Relaxed structures from a DFT study of Ta at the coincidence interface of Cu(111) with bcc Ta(110)

They can include metastable forms and reference structures, such as a clean host or a free molecule. Learned potentials proposed many of the starting structures, and made any amorphous part.

A periodic cell (Cu97Ta41), relaxed in r2SCAN with the first 24 atoms held:
138
Lattice="7.5846 4.379 0 -2.5282 8.7579 0 0.9129 1.7468 23.9855" pbc="T T T"
Ta 0.338 3.872 20.048
Ta 3.619 4.77 20.002
Ta 6.896 5.652 20.015
Ta 4.634 7.392 20.05
Ta -0.975 8.268 20.037
Ta 0.043 10.903 19.997
Ta 3.338 11.817 20.033
Ta 1.357 6.507 20.109
Ta 2.33 9.189 20.098
Ta 5.619 10.016 20.083
Cu 1.108 2.26 22.237
Cu 2.27 4.449 22.222
Cu 5.094 4.63 22.236
Cu 1.385 11.192 22.22
Cu 3.554 6.615 22.31
Cu 6.22 6.824 22.319
Cu 0.084 9.008 22.298
Cu 5.026 13.202 22.303
Cu 4.904 8.844 22.408
Cu 3.815 10.988 22.425
Cu 6.289 11.154 22.401
Cu 7.389 9.021 22.455
Cu 1.112 6.769 22.619
Cu 2.482 8.844 22.604
Cu 2.822 2.069 0.333
Cu 0.266 2.022 0.404
Cu 4.081 4.227 0.392
Cu 6.605 4.213 0.387
Cu -0.954 8.651 0.373
Cu 2.822 10.792 0.41
Cu 5.37 10.818 0.449
Cu 1.533 4.186 0.494
Cu 2.819 6.358 0.547
Cu 5.326 6.396 0.501
Cu 1.545 8.63 0.501
Cu 4.092 8.571 0.501
Cu -1.013 4.218 0.591
Cu 0.263 6.44 0.602
Cu 1.585 1.307 2.456
Cu 0.296 3.462 2.55
Cu 2.85 3.481 2.479
Cu 5.373 3.48 2.471
Cu 4.089 5.645 2.548
Cu 6.635 5.661 2.49
Cu 2.797 7.846 2.548
Cu 4.085 10.034 2.499
Cu 1.564 10.064 2.501
Cu 5.372 12.248 2.477
Cu 1.544 5.647 2.584
Cu -0.997 5.662 2.6
Cu 5.327 7.833 2.588
Cu 0.281 7.874 2.57
Cu 0.336 0.545 4.529
Cu 1.607 2.744 4.539
Cu 5.381 4.918 4.544
Cu 4.116 11.462 4.523
Cu 4.122 2.74 4.55
Cu 0.285 4.903 4.636
Cu 2.833 4.914 4.602
Cu -0.974 7.1 4.63
Cu 1.543 7.091 4.63
Cu 4.052 7.098 4.606
Cu 6.625 7.101 4.587
Cu 0.309 9.307 4.585
Cu 2.824 9.282 4.582
Cu 5.333 9.272 4.643
Cu 4.134 12.886 6.544
Cu 0.366 2.005 6.569
Cu 4.13 4.188 6.614
Cu 5.337 6.372 6.601
Cu 2.862 10.7 6.597
Cu 0.353 10.754 6.614
Cu 1.581 4.181 6.657
Cu 0.293 6.337 6.714
Cu 2.808 6.344 6.711
Cu -0.949 8.546 6.665
Cu 1.57 8.514 6.658
Cu 4.072 8.517 6.718
Cu 6.622 8.525 6.705
Cu 5.361 10.694 6.696
Cu 1.619 9.905 8.644
Cu 2.85 12.106 8.592
Cu 0.376 3.457 8.748
Cu 2.863 3.469 8.657
Cu 4.09 5.632 8.745
Ta 6.669 5.603 8.659
Cu -0.875 10.022 8.668
Cu 5.389 12.107 8.731
Cu -0.929 5.58 8.808
Cu 1.583 5.613 8.843
Cu 0.328 7.759 8.761
Cu 5.375 7.84 8.797
Cu 4.096 9.952 8.799
Cu 2.846 7.762 8.866
Cu 1.573 11.371 10.549
Cu 5.435 4.675 10.693
Cu 0.247 9.3 10.707
Cu 1.707 2.757 10.813
Cu -1.003 7.111 10.849
Cu 5.422 13.585 10.808
Cu 0.324 4.772 10.938
Cu 3.039 4.941 10.919
Cu 6.777 6.956 10.864
Cu 5.43 9.295 10.932
Cu 4.014 11.312 10.878
Cu 1.473 6.957 10.987
Cu 4.311 7.095 10.962
Cu 2.691 9.135 10.97
Ta 0.907 1.765 13.132
Ta 5.248 5.346 13.129
Ta 0.722 8.742 13.143
Ta 1.732 11.413 13.073
Ta 4.978 12.269 13.147
Ta 1.906 4.377 13.172
Ta -0.317 6.15 13.185
Ta 2.948 7.007 13.203
Ta 6.234 7.958 13.209
Ta 3.969 9.64 13.19
Ta 3.595 4.807 15.428
Ta 6.887 5.702 15.425
Ta -0.956 8.314 15.431
Ta 0.067 10.937 15.392
Ta 3.337 11.833 15.419
Ta 0.316 3.943 15.465
Ta 1.325 6.568 15.486
Ta 4.596 7.438 15.48
Ta 2.331 9.198 15.47
Ta 5.609 10.073 15.475
Ta 0.954 1.723 17.724
Ta 1.962 4.359 17.746
Ta 5.241 5.23 17.729
Ta 1.699 11.358 17.721
Ta 4.995 12.237 17.746
Ta -0.315 6.098 17.802
Ta 2.96 6.991 17.793
Ta 6.254 7.855 17.774
Ta 0.693 8.729 17.771
Ta 3.972 9.617 17.793
